Relaxed surfaces of Li6MgO4 (Fd-3m)

Miller indices refer to the conventional cell with roughly a = 9.3 Å. A slab's termination, or an adsorbate's site, needn't be the most stable one. Unless it was free, the lattice is the bulk crystal's, which may come from another functional.

A (110) slab (48 Li, 8 Mg and 32 O atoms), relaxed in r2SCAN:
88
Lattice="6.5806 0 0 0 9.3063 0 0 0 27.4811" pbc="T T F"
Li 0.079 1.16 7.141
Li 3.211 1.16 7.141
O 1.645 2.283 7.113
Li 0.154 3.338 7.31
Li 3.137 3.338 7.31
O 4.935 2.215 7.413
Li 4.935 0.549 8.496
Li 1.645 8.428 8.599
O 0.1 0.014 8.696
O 3.191 0.014 8.696
Li 4.935 5.723 8.738
Li 1.645 1.411 8.762
O 3.422 4.513 8.941
O 6.449 4.513 8.941
Mg 4.935 3.21 9.053
Mg 1.645 5.191 9.15
Li 3.515 7.858 9.757
Li 6.356 7.858 9.757
O 4.935 6.842 10.242
O 1.645 6.856 10.233
Li 0.103 0.9 10.367
Li 3.188 0.9 10.367
O 1.645 1.999 10.516
O 4.935 2.166 10.71
Li 3.651 5.612 10.695
Li 6.22 5.612 10.695
Li 0.314 3.207 10.778
Li 2.976 3.207 10.778
Li 4.935 7.68 11.932
Mg 1.645 7.989 11.956
Li 4.935 3.646 12.087
O 0.005 4.472 12.076
O 3.285 4.472 12.076
Li 1.645 1.336 12.198
Li 1.645 5.248 12.187
O 0.008 9.162 12.175
O 3.283 9.162 12.175
Mg 4.935 0.986 12.279
Li 3.577 5.699 13.386
Li 6.294 5.699 13.386
Li 0.25 3.381 13.583
Li 3.041 3.381 13.583
O 1.645 6.761 13.559
O 4.935 6.866 13.627
O 4.935 2.108 13.922
O 1.645 2.213 13.854
Li 3.54 8.034 13.898
Li 6.331 8.034 13.898
Li 0.287 1.045 14.095
Li 3.004 1.045 14.095
Mg 1.645 5.639 15.202
Li 4.935 0.595 15.294
O 3.298 4.509 15.306
O 6.573 4.509 15.306
Li 4.935 5.989 15.283
Li 1.645 8.299 15.394
O 3.296 9.126 15.405
O 6.575 9.126 15.405
Li 1.645 3.027 15.549
Mg 4.935 3.336 15.525
Li 3.604 7.86 16.704
Li 6.267 7.86 16.704
Li 0.361 0.959 16.786
Li 2.929 0.959 16.786
O 1.645 6.819 16.771
O 4.935 6.652 16.966
Li 3.393 5.553 17.114
Li 6.478 5.553 17.114
O 1.645 2.189 17.239
O 4.935 2.203 17.248
Li 0.225 3.205 17.724
Li 3.066 3.205 17.724
Mg 4.935 0.538 18.331
Mg 1.645 7.863 18.428
O 0.132 9.166 18.54
O 3.159 9.166 18.54
Li 1.645 1.07 18.743
Li 4.935 6.064 18.719
O 3.39 4.667 18.785
O 6.481 4.667 18.785
Li 4.935 3.775 18.883
Li 1.645 5.202 18.985
O 1.645 6.868 20.069
Li 3.444 7.991 20.171
Li 6.427 7.991 20.171
Li 3.369 5.813 20.34
Li 6.502 5.813 20.34
O 4.935 6.937 20.368

A (110) slab (48 Li, 8 Mg and 32 O atoms), relaxed in r2SCAN with the first 44 atoms held:
88
Lattice="6.5806 0 0 0 9.3063 0 0 0 26.0998" pbc="T T F"
Li 0.264 3.49 10.45
Li 3.026 3.49 10.45
Li 3.554 5.816 10.45
Li 6.317 5.816 10.45
O 1.645 2.327 10.714
O 4.935 2.327 10.714
O 1.645 6.98 10.714
O 4.935 6.98 10.714
Li 0.264 1.163 10.978
Li 3.026 1.163 10.978
Li 3.554 8.143 10.978
Li 6.317 8.143 10.978
O 0 0 12.359
O 3.29 0 12.359
Li 4.935 0.79 12.359
Li 1.645 3.117 12.359
Mg 4.935 3.49 12.359
O 0 4.653 12.359
O 3.29 4.653 12.359
Mg 1.645 5.816 12.359
Li 4.935 6.19 12.359
Li 1.645 8.516 12.359
Li 0.264 1.163 13.741
Li 3.026 1.163 13.741
Li 3.554 8.143 13.741
Li 6.317 8.143 13.741
O 1.645 2.327 14.004
O 4.935 2.327 14.004
O 1.645 6.98 14.004
O 4.935 6.98 14.004
Li 0.264 3.49 14.268
Li 3.026 3.49 14.268
Li 3.554 5.816 14.268
Li 6.317 5.816 14.268
O 0 0 15.65
O 3.29 0 15.65
Mg 4.935 1.163 15.65
Li 1.645 1.536 15.65
Li 4.935 3.863 15.65
O 0 4.653 15.65
O 3.29 4.653 15.65
Li 1.645 5.443 15.65
Li 4.935 7.77 15.65
Mg 1.645 8.143 15.65
Li 3.253 6.958 6.964
Li 3.271 1.186 7.231
Li 0.044 1.287 7.246
O 1.67 2.157 7.359
Li 0.018 5.965 7.387
O 5.023 7.019 7.387
Li 6.504 8.058 7.393
O 4.955 2.185 7.638
O 1.52 7.035 7.574
Li 0.264 3.341 7.699
Li 3.074 3.382 7.651
Li 4.799 5.618 8.516
O 6.481 4.69 8.911
Li 1.714 5.492 8.858
Li 4.934 3.535 9.048
O 3.37 4.614 9.035
Li 4.798 7.899 9.002
Li 1.692 1.467 9.06
Mg 1.7 8.162 9.13
O 0.015 9.287 9.08
Mg 4.945 1.069 9.206
O 3.297 0.015 9.27
Li 0.331 3.454 17.007
Li 2.959 3.454 17.007
Li 3.62 5.832 17.048
Li 6.251 5.832 17.048
O 1.645 6.927 17.181
O 4.936 2.365 17.315
O 1.645 2.216 17.373
O 4.935 7.069 17.4
Li 3.351 8.104 17.543
Li 6.52 8.104 17.543
Li 0.191 1.132 17.627
Li 3.099 1.131 17.627
Mg 4.935 3.91 18.602
O 0.15 4.529 18.698
O 3.14 4.529 18.699
Mg 1.645 5.715 18.669
Li 1.645 3.232 18.914
O 3.401 9.217 18.998
O 6.47 9.217 18.999
Li 4.935 0.877 19.087
Li 4.935 8.028 19.097
Li 1.645 9.238 19.446

A (111) slab (48 Li, 8 Mg and 32 O atoms), relaxed in r2SCAN with the first 38 atoms held:
88
Lattice="6.5806 0 0 0 11.3979 0 0 0 25.066" pbc="T T F"
O 0 0 10.734
O 3.29 0 10.734
O 1.645 2.849 10.734
O 4.935 2.849 10.734
O 0 5.699 10.734
O 3.29 5.699 10.734
O 1.645 8.548 10.734
O 4.935 8.548 10.734
Li 0.264 1.747 11.19
Li 3.026 1.747 11.19
Li 4.935 5.054 11.19
Li 3.554 7.446 11.19
Li 6.317 7.446 11.19
Li 1.645 10.753 11.19
Li 1.645 3.154 12.533
Li 0.264 5.547 12.533
Li 3.026 5.547 12.533
Li 4.935 8.853 12.533
Li 3.554 11.246 12.533
Li 6.317 11.246 12.533
Mg 4.935 2.849 12.748
Mg 1.645 8.548 12.748
O 0 1.9 13.42
O 3.29 1.9 13.42
O 1.645 4.749 13.42
O 4.935 4.749 13.42
O 0 7.599 13.42
O 3.29 7.599 13.42
O 1.645 10.448 13.42
O 4.935 10.448 13.42
Mg 1.645 0.95 14.092
Mg 4.935 6.649 14.092
Li 4.935 0.645 14.307
Li 0.264 3.952 14.307
Li 3.026 3.952 14.307
Li 1.645 6.344 14.307
Li 3.554 9.651 14.307
Li 6.317 9.651 14.307
Li 4.949 4.886 7.325
Li 3.409 7.494 7.336
Li 1.633 10.565 7.344
Mg 1.698 4.722 7.72
Mg 4.847 10.402 7.725
O 4.882 6.599 7.874
O 1.607 0.813 7.96
O 3.204 9.364 8.019
O 3.397 3.93 8.193
O 6.564 3.931 8.198
O 1.784 6.575 8.249
O 6.526 9.559 8.244
O 4.891 0.792 8.38
Mg 4.955 2.727 8.619
Li 1.508 2.411 8.733
Mg 1.518 8.461 8.712
Li 0.162 0.243 8.842
Li 6.325 5.926 8.812
Li 5.145 8.113 8.827
Li 3.061 0.478 8.902
Li 3.611 5.848 8.94
Li 3.495 9.624 10.137
Li 0.228 3.948 10.18
Li 3.08 3.91 10.172
Li 1.662 6.298 10.217
Li 6.297 9.692 10.2
Li 4.937 0.624 10.261
Li 3.449 1.983 15.505
Li 6.421 1.984 15.505
Li 4.935 4.594 15.541
Li 0.134 7.689 15.508
Li 3.156 7.689 15.508
Li 1.645 10.281 15.491
O 1.645 0.932 16.037
O 4.935 6.656 16.024
Li 4.935 10.433 15.969
O 4.935 0.907 16.224
O 3.385 3.727 16.203
O 6.486 3.727 16.203
O 1.645 6.801 16.202
O 3.295 9.519 16.229
O 6.576 9.519 16.228
Li 1.645 3.105 16.599
Li 0.21 5.578 16.597
Li 3.08 5.578 16.597
Li 0.1 0.078 16.807
Li 3.19 0.078 16.807
Li 4.935 8.382 16.832
Li 4.935 2.864 16.977
Li 1.645 8.556 16.977

A (331) slab (60 Li, 10 Mg and 40 O atoms), relaxed in r2SCAN with the first 44 atoms held:
110
Lattice="6.5806 0 0 3.2903 14.342 0 0 0 24.9095" pbc="T T F"
Li 1.645 6.053 10.448
O 3.29 5.284 10.629
O 6.581 5.284 10.629
O 4.935 12.455 10.629
O 8.226 12.455 10.629
Li 4.935 4.515 10.811
Li 3.026 11.383 11.153
Li 6.844 11.383 11.153
Li 1.645 2.25 11.344
Mg 4.935 1.887 11.43
O 3.29 0.755 11.697
O 6.581 0.755 11.697
Li 3.554 6.733 11.707
Li 6.317 6.733 11.707
O 4.935 7.926 11.697
O 8.226 7.926 11.697
Li 3.554 9.119 11.687
Li 6.317 9.119 11.687
Li 8.226 13.601 12.049
Mg 4.935 13.965 11.964
Li 3.026 4.469 12.241
Li 6.844 4.469 12.241
Li 4.935 11.337 12.583
O 1.645 3.397 12.764
O 4.935 3.397 12.764
O 3.29 10.568 12.764
O 6.581 10.568 12.764
Li 8.226 9.799 12.946
Li 3.026 2.325 13.288
Li 6.844 2.325 13.288
Li 4.935 7.534 13.479
Mg 1.645 7.171 13.565
Li 3.554 0.061 13.822
Li 6.317 0.061 13.822
O 3.29 6.039 13.832
O 6.581 6.039 13.832
Li 3.026 12.017 13.842
Li 6.844 12.017 13.842
O 4.935 13.21 13.832
O 8.226 13.21 13.832
Mg 4.935 4.906 14.099
Li 1.645 4.543 14.184
Li 3.554 9.752 14.376
Li 6.317 9.752 14.376
Li 3.309 10.865 7.119
Li 6.562 10.865 7.119
O 8.226 11.614 7.226
Li 6.952 12.992 7.336
Li 9.5 12.992 7.336
Mg 1.645 5.608 7.525
O 4.935 11.691 7.492
O 3.166 4.48 7.717
O 6.705 4.48 7.717
Li 1.645 3.096 7.796
Mg 4.935 3.782 7.899
Li 3.398 8.243 8.183
Li 6.473 8.243 8.183
Li 4.935 13.688 8.261
O 3.326 0.017 8.411
O 6.545 0.017 8.411
Li 4.935 0.771 8.393
O 4.935 7.334 8.42
O 8.226 7.291 8.501
Li 3.704 6.074 8.985
Li 6.167 6.074 8.985
Li 8.226 11.298 9.091
Mg 4.935 10.977 9.31
Li 3.011 1.416 9.509
Li 6.859 1.416 9.509
O 4.935 2.659 9.541
O 1.645 2.589 9.556
Li 2.981 3.809 9.598
Li 6.89 3.809 9.598
O 3.308 9.774 9.581
O 6.563 9.774 9.581
Li 4.935 8.401 9.92
Mg 8.226 8.74 9.91
Li 6.779 13.483 10.036
Li 9.672 13.483 10.036
Li 4.935 2.306 14.87
O 8.226 8.728 14.89
O 3.292 1.47 15.008
O 6.579 1.47 15.008
O 4.935 8.67 14.979
Li 1.645 0.704 15.233
Li 3.56 7.521 15.475
Li 6.311 7.521 15.475
Mg 4.935 12.41 15.592
Li 8.226 12.948 15.624
O 4.935 4.039 15.8
Li 3.049 3.066 15.936
Li 6.822 3.066 15.936
Mg 8.226 10.358 15.933
O 3.34 11.251 15.878
O 6.531 11.251 15.878
O 1.645 4.26 16.124
Li 3.359 5.214 16.137
Li 6.512 5.214 16.137
Li 4.935 9.937 16.289
Li 3.541 0.538 16.614
Li 6.33 0.538 16.614
Li 8.226 7.643 16.846
O 4.935 13.767 16.936
O 3.197 6.773 17.111
O 6.674 6.773 17.111
O 8.226 13.736 17.223
Li 1.645 5.633 17.487
Li 3.274 12.889 17.538
Li 6.597 12.889 17.538
Li 4.935 6.757 17.655
